Relaxed structures: Ba2MgP2

In Ba2MgP2, every Mg atom was replaced by Cu or Cd. Each began in the structure of Ba2MgP2, and the atoms and the lattice relaxed within its symmetry.

Ba2MgP2 (Cmc21), relaxed in r2SCAN (VASP):
{"group": "Cmc2_1", "cell": {"a": 4.479, "b": 16.964, "c": 8.045}, "sites": [["Ba", "4a", 0, 0.0441, 0.9966], ["Ba", "4a", 0, 0.2034, 0.6672], ["Mg", "4a", 0, 0.4075, 0.8561], ["P", "4a", 0, 0.1667, 0.2865], ["P", "4a", 0, 0.4457, 0.1895]]}

Ba2MgP2 (Cmc21), relaxed in PBEsol (Quantum ESPRESSO):
{"group": "Cmc2_1", "cell": {"a": 4.431, "b": 16.759, "c": 7.962}, "sites": [["Ba", "4a", 0, 0.0446, 0.9975], ["Ba", "4a", 0, 0.2035, 0.6664], ["Mg", "4a", 0, 0.4074, 0.8559], ["P", "4a", 0, 0.1685, 0.2851], ["P", "4a", 0, 0.4453, 0.1911]]}

Ba2CuP2 (Cmc21), relaxed in PBEsol (Quantum ESPRESSO):
{"group": "Cmc2_1", "cell": {"a": 4.097, "b": 17.62, "c": 7.838}, "sites": [["Ba", "4a", 0, 0.0278, 0.5174], ["Ba", "4a", 0, 0.2225, 0.848], ["Cu", "4a", 0, 0.3796, 0.6017], ["P", "4a", 0, 0.1492, 0.214], ["P", "4a", 0, 0.416, 0.3231]]}

Ba2CdP2 (Cmc21), relaxed in PBEsol (Quantum ESPRESSO):
{"group": "Cmc2_1", "cell": {"a": 4.436, "b": 16.805, "c": 7.919}, "sites": [["Ba", "4a", 0, 0.0424, 0.4986], ["Ba", "4a", 0, 0.2037, 0.8356], ["Cd", "4a", 0, 0.4056, 0.6454], ["P", "4a", 0, 0.1718, 0.2215], ["P", "4a", 0, 0.4425, 0.303]]}

Ba2CdP2 (Cmc21), held on the lattice of Ba2MgP2, relaxed in r2SCAN (VASP):
{"group": "Cmc2_1", "cell": {"a": 4.479, "b": 16.959, "c": 8.046}, "sites": [["Ba", "4a", 0, 0.0424, 0.0017], ["Ba", "4a", 0, 0.2033, 0.6635], ["Cd", "4a", 0, 0.4056, 0.8544], ["P", "4a", 0, 0.1714, 0.2794], ["P", "4a", 0, 0.4427, 0.1968]]}

Ba2CdP2 (Cmc21), held on the lattice of Ba2MgP2, relaxed in PBEsol (Quantum ESPRESSO):
{"group": "Cmc2_1", "cell": {"a": 4.432, "b": 16.757, "c": 7.963}, "sites": [["Ba", "4a", 0, 0.0429, 0.4982], ["Ba", "4a", 0, 0.2036, 0.8367], ["Cd", "4a", 0, 0.4058, 0.6454], ["P", "4a", 0, 0.1719, 0.2204], ["P", "4a", 0, 0.4427, 0.3033]]}
